Relaxed structures: Fm-3m Ag(111) on P63/m Nb3Se4(10-10)

15 cells of Ag(111) on 3 of Nb3Se4(10-10), with [31-4] along [1-210]; the film is strained by +0.9% and −4.1% in the plane and +1.5% along its normal. The learned potential PET-MAD placed the film on the substrate, for up to three pairs of terminations. DFT then relaxed up to 6 Å on each side of the interface, with the rest of the substrate held and the rest of the film rigid, and the same atoms of each slab alone.

The interface (Ag75Nb36Se48), relaxed in r2SCAN+rVV10:
159
Lattice="0 10.063 0 -10.4088 0 0 0 0 40.96" pbc="T T F"
Se -9.54 1.86 6.633
Se -6.07 1.86 6.633
Se -2.6 1.86 6.633
Se -7.804 4.972 6.957
Se -4.334 4.972 6.957
Se -0.865 4.972 6.957
Se -7.804 8.7 7.156
Se -4.335 8.7 7.156
Se -0.865 8.7 7.156
Nb -9.538 6.86 7.71
Nb -6.068 6.86 7.71
Nb -2.599 6.86 7.71
Nb -7.805 1.245 8.424
Nb -4.336 1.245 8.424
Nb -0.866 1.245 8.424
Nb -9.543 3.576 8.562
Nb -6.073 3.576 8.562
Nb -2.603 3.576 8.562
Nb -7.806 7.922 9.68
Nb -4.336 7.922 9.68
Nb -0.867 7.922 9.68
Se -9.54 9.981 10.006
Se -6.07 9.981 10.006
Se -2.601 9.981 10.006
Se -9.54 6.017 10.092
Se -6.07 6.017 10.092
Se -2.601 6.017 10.092
Se -7.807 2.945 10.38
Se -4.338 2.945 10.38
Se -0.868 2.945 10.38
Nb -7.807 0.666 11.981
Nb -4.337 0.666 11.981
Nb -0.867 0.666 11.981
Se -7.807 8.146 12.386
Se -4.337 8.146 12.386
Se -0.867 8.146 12.386
Se -9.541 1.917 13.431
Se -6.072 1.917 13.431
Se -2.602 1.917 13.431
Nb -9.541 9.397 13.836
Nb -6.072 9.397 13.836
Nb -2.602 9.397 13.836
Se -9.541 7.041 15.344
Se -6.072 7.041 15.344
Se -2.602 7.041 15.344
Se -7.807 0 15.814
Se -4.337 0 15.814
Se -0.867 0 15.814
Se -7.807 3.927 15.867
Se -4.337 3.927 15.867
Se -0.867 3.927 15.867
Nb -9.541 2.046 16.226
Nb -6.072 2.046 16.226
Nb -2.602 2.046 16.226
Nb -7.807 6.411 17.153
Nb -4.337 6.411 17.153
Nb -0.867 6.411 17.153
Nb -9.543 8.686 17.381
Nb -6.077 8.685 17.384
Nb -2.596 8.686 17.381
Nb -7.804 2.988 18.306
Nb -4.339 2.992 18.306
Nb -0.871 2.987 18.308
Se -9.543 1.112 18.673
Se -6.072 1.109 18.669
Se -2.604 1.11 18.67
Se -9.543 5.029 18.726
Se -6.08 5.04 18.721
Se -2.594 5.037 18.719
Se -7.817 8.055 19.19
Se -4.333 8.064 19.182
Se -0.863 8.054 19.191
Nb -7.843 5.713 20.742
Nb -4.325 5.725 20.699
Nb -0.852 5.714 20.742
Se -7.785 3.092 21.111
Se -4.346 3.097 21.089
Se -0.889 3.096 21.121
Se -6.068 6.991 22.124
Se -9.55 6.945 22.248
Se -2.601 6.992 22.157
Nb -9.534 4.347 22.473
Nb -6.044 4.423 22.455
Nb -2.656 4.418 22.461
Ag -3.859 1.606 24.704
Ag -6.635 2.271 24.723
Ag -5.323 6.902 24.744
Ag -3.197 8.983 24.748
Ag -8.729 0.249 24.788
Ag -1.103 0.931 24.765
Ag -4.508 4.247 24.84
Ag -2.518 6.291 24.821
Ag -8.069 7.619 24.769
Ag -0.42 8.332 24.773
Ag -5.958 9.641 24.772
Ag -9.402 2.896 24.909
Ag -1.69 3.593 24.906
Ag -7.434 4.898 24.879
Ag -10.177 5.636 24.925
Ag -4.421 0.021 27.142
Ag -6.506 8.064 27.147
Ag -1.655 9.407 27.145
Ag -7.193 0.69 27.155
Ag -9.981 1.345 27.196
Ag -2.346 2.026 27.179
Ag -5.105 2.695 27.174
Ag -7.859 3.362 27.239
Ag -3.012 4.723 27.211
Ag -5.794 5.387 27.178
Ag -8.571 6.069 27.215
Ag -0.969 6.749 27.203
Ag -3.75 7.405 27.15
Ag -9.279 8.73 27.16
Ag -0.223 4.048 27.258
Ag -2.852 0.448 29.552
Ag -5.628 1.119 29.552
Ag -8.403 1.789 29.552
Ag -0.77 2.46 29.552
Ag -3.546 3.131 29.552
Ag -6.322 3.802 29.552
Ag -9.097 4.473 29.552
Ag -1.464 5.144 29.552
Ag -4.24 5.814 29.552
Ag -7.016 6.485 29.552
Ag -9.791 7.156 29.552
Ag -2.158 7.827 29.552
Ag -4.934 8.498 29.552
Ag -7.71 9.169 29.552
Ag -0.076 9.84 29.552
Ag -8.916 0.234 31.927
Ag -1.283 0.905 31.927
Ag -4.059 1.576 31.927
Ag -6.835 2.247 31.927
Ag -9.61 2.917 31.927
Ag -1.977 3.588 31.927
Ag -4.753 4.259 31.927
Ag -7.528 4.93 31.927
Ag -10.304 5.601 31.927
Ag -2.671 6.272 31.927
Ag -5.447 6.942 31.927
Ag -8.222 7.613 31.927
Ag -0.589 8.284 31.927
Ag -3.365 8.955 31.927
Ag -6.141 9.626 31.927
Ag -4.566 0.013 34.329
Ag -7.341 0.684 34.329
Ag -10.117 1.355 34.329
Ag -2.484 2.025 34.329
Ag -5.26 2.696 34.329
Ag -8.035 3.367 34.329
Ag -0.402 4.038 34.329
Ag -3.178 4.709 34.329
Ag -5.954 5.38 34.329
Ag -8.729 6.051 34.329
Ag -1.096 6.721 34.329
Ag -3.872 7.392 34.329
Ag -6.647 8.063 34.329
Ag -9.423 8.734 34.329
Ag -1.79 9.405 34.329

The strained slab of Fm-3m Ag(111) alone (Ag75), relaxed in r2SCAN+rVV10:
75
Lattice="0 10.063 0 -10.4088 0 0 0 0 23.04" pbc="T T F"
Ag -8.759 0.248 6.743
Ag -1.125 0.918 6.743
Ag -3.9 1.589 6.744
Ag -6.676 2.26 6.744
Ag -9.45 2.931 6.745
Ag -1.818 3.602 6.745
Ag -4.593 4.273 6.746
Ag -7.369 4.944 6.744
Ag -10.146 5.615 6.743
Ag -2.513 6.286 6.743
Ag -5.289 6.957 6.743
Ag -8.065 7.628 6.743
Ag -0.432 8.298 6.743
Ag -3.207 8.969 6.744
Ag -5.983 9.64 6.744
Ag -4.416 0.029 9.143
Ag -7.193 0.699 9.142
Ag -9.968 1.369 9.141
Ag -2.334 2.041 9.141
Ag -5.109 2.712 9.142
Ag -7.884 3.382 9.142
Ag -0.25 4.053 9.143
Ag -3.025 4.725 9.143
Ag -5.801 5.396 9.143
Ag -8.576 6.066 9.142
Ag -0.943 6.737 9.141
Ag -3.72 7.408 9.142
Ag -6.496 8.079 9.142
Ag -9.273 8.749 9.141
Ag -1.639 9.42 9.142
Ag -2.856 0.483 11.52
Ag -5.631 1.154 11.52
Ag -8.407 1.825 11.52
Ag -0.774 2.496 11.52
Ag -3.55 3.167 11.52
Ag -6.325 3.837 11.52
Ag -9.101 4.508 11.52
Ag -1.468 5.179 11.52
Ag -4.244 5.85 11.52
Ag -7.019 6.521 11.52
Ag -9.795 7.192 11.52
Ag -2.162 7.863 11.52
Ag -4.937 8.534 11.52
Ag -7.713 9.204 11.52
Ag -0.08 9.875 11.52
Ag -8.92 0.27 13.894
Ag -1.287 0.94 13.894
Ag -4.062 1.611 13.894
Ag -6.838 2.282 13.894
Ag -9.614 2.953 13.894
Ag -1.981 3.624 13.894
Ag -4.756 4.295 13.894
Ag -7.532 4.965 13.894
Ag -10.308 5.636 13.894
Ag -2.675 6.307 13.894
Ag -5.45 6.978 13.894
Ag -8.226 7.649 13.894
Ag -0.593 8.32 13.894
Ag -3.369 8.991 13.894
Ag -6.144 9.662 13.894
Ag -4.569 0.048 16.297
Ag -7.345 0.719 16.297
Ag -10.121 1.39 16.297
Ag -2.487 2.061 16.297
Ag -5.263 2.732 16.297
Ag -8.039 3.403 16.297
Ag -0.406 4.074 16.297
Ag -3.181 4.744 16.297
Ag -5.957 5.415 16.297
Ag -8.733 6.086 16.297
Ag -1.1 6.757 16.297
Ag -3.875 7.428 16.297
Ag -6.651 8.099 16.297
Ag -9.427 8.77 16.297
Ag -1.794 9.441 16.297

The interface (Ag75Nb36Se48), relaxed in r2SCAN+rVV10:
159
Lattice="0 10.063 0 -10.4088 0 0 0 0 40.96" pbc="T T F"
Nb -7.804 5.599 6.713
Nb -4.335 5.599 6.713
Nb -0.865 5.599 6.713
Se -7.801 3.124 6.865
Se -4.332 3.124 6.865
Se -0.862 3.124 6.865
Se -9.542 7.002 7.993
Se -6.073 7.002 7.993
Se -2.603 7.002 7.993
Nb -9.536 4.362 8.4
Nb -6.066 4.362 8.4
Nb -2.596 4.362 8.4
Se -9.541 2.028 9.916
Se -6.071 2.028 9.916
Se -2.602 2.028 9.916
Se -7.804 5.046 10.393
Se -4.335 5.046 10.393
Se -0.865 5.046 10.393
Se -7.807 8.973 10.459
Se -4.337 8.973 10.459
Se -0.868 8.973 10.459
Nb -9.542 7.095 10.814
Nb -6.073 7.095 10.814
Nb -2.603 7.095 10.814
Nb -7.805 1.397 11.724
Nb -4.335 1.397 11.724
Nb -0.866 1.397 11.724
Nb -9.541 3.652 11.952
Nb -6.072 3.652 11.952
Nb -2.602 3.652 11.952
Nb -7.807 8.017 12.88
Nb -4.337 8.017 12.88
Nb -0.867 8.017 12.88
Se -9.541 6.136 13.238
Se -6.072 6.136 13.238
Se -2.602 6.136 13.238
Se -9.541 0 13.292
Se -6.072 0 13.292
Se -2.602 0 13.292
Se -7.807 3.022 13.761
Se -4.337 3.022 13.761
Se -0.867 3.022 13.761
Nb -7.807 0.666 15.269
Nb -4.337 0.666 15.269
Nb -0.867 0.666 15.269
Se -7.807 8.146 15.674
Se -4.337 8.146 15.674
Se -0.867 8.146 15.674
Se -9.541 1.917 16.719
Se -6.072 1.917 16.719
Se -2.602 1.917 16.719
Nb -9.541 9.397 17.124
Nb -6.072 9.397 17.124
Nb -2.602 9.397 17.124
Se -6.082 7.048 18.647
Se -2.604 7.035 18.633
Se -9.539 7.051 18.654
Se -7.812 0.047 19.095
Se -4.345 0.04 19.09
Se -0.863 0.043 19.089
Se -7.81 3.981 19.121
Se -4.344 3.974 19.1
Se -0.872 3.979 19.1
Nb -9.549 2.107 19.488
Nb -6.075 2.101 19.493
Nb -2.604 2.099 19.48
Nb -4.342 6.388 20.443
Nb -7.805 6.4 20.468
Nb -0.872 6.395 20.45
Nb -9.538 8.731 20.634
Nb -6.094 8.729 20.626
Nb -2.601 8.728 20.599
Nb -7.81 3.091 21.543
Nb -4.331 3.098 21.525
Nb -0.869 3.106 21.527
Se -9.545 1.22 21.987
Se -6.067 1.218 22.002
Se -2.599 1.226 21.988
Se -9.547 5.057 22.148
Se -6.072 5.068 22.137
Se -2.614 5.076 22.087
Se -4.331 8.127 22.348
Se -7.818 8.115 22.418
Se -0.884 8.124 22.372
Ag -2.491 2.696 24.588
Ag -4.566 0.71 24.749
Ag -7.35 1.384 24.691
Ag -10.137 2.029 24.656
Ag -5.242 3.374 24.655
Ag -8.032 4.022 24.684
Ag -0.407 4.678 24.679
Ag -3.168 5.37 24.733
Ag -1.79 0.021 24.777
Ag -5.959 6.044 24.756
Ag -8.739 6.706 24.799
Ag -6.644 8.761 24.845
Ag -9.419 9.422 24.8
Ag -1.097 7.38 24.888
Ag -3.877 8.07 24.903
Ag -0.234 0.468 27.111
Ag -3.015 1.136 27.102
Ag -5.8 1.807 27.098
Ag -8.576 2.473 27.079
Ag -0.948 3.133 27.05
Ag -3.726 3.796 27.072
Ag -6.507 4.473 27.094
Ag -9.277 5.145 27.098
Ag -1.632 5.804 27.118
Ag -4.407 6.468 27.126
Ag -7.172 7.152 27.131
Ag -7.868 9.865 27.129
Ag -9.936 7.839 27.156
Ag -2.312 8.517 27.17
Ag -5.097 9.193 27.155
Ag -6.303 0.216 29.485
Ag -9.079 0.887 29.485
Ag -1.446 1.558 29.485
Ag -4.222 2.228 29.485
Ag -6.997 2.899 29.485
Ag -9.773 3.57 29.485
Ag -2.14 4.241 29.485
Ag -4.915 4.912 29.485
Ag -7.691 5.583 29.485
Ag -0.058 6.254 29.485
Ag -2.834 6.924 29.485
Ag -5.609 7.595 29.485
Ag -8.385 8.266 29.485
Ag -0.752 8.937 29.485
Ag -3.528 9.608 29.485
Ag -1.959 0.002 31.86
Ag -4.734 0.673 31.86
Ag -7.51 1.344 31.86
Ag -10.286 2.015 31.86
Ag -2.653 2.686 31.86
Ag -5.428 3.356 31.86
Ag -8.204 4.027 31.86
Ag -0.571 4.698 31.86
Ag -3.347 5.369 31.86
Ag -6.122 6.04 31.86
Ag -8.898 6.711 31.86
Ag -1.265 7.381 31.86
Ag -4.04 8.052 31.86
Ag -6.816 8.723 31.86
Ag -9.592 9.394 31.86
Ag -0.384 0.452 34.262
Ag -3.159 1.123 34.262
Ag -5.935 1.794 34.262
Ag -8.711 2.464 34.262
Ag -1.078 3.135 34.262
Ag -3.853 3.806 34.262
Ag -6.629 4.477 34.262
Ag -9.405 5.148 34.262
Ag -1.772 5.819 34.262
Ag -4.547 6.49 34.262
Ag -7.323 7.16 34.262
Ag -10.099 7.831 34.262
Ag -2.466 8.502 34.262
Ag -5.241 9.173 34.262
Ag -8.017 9.844 34.262
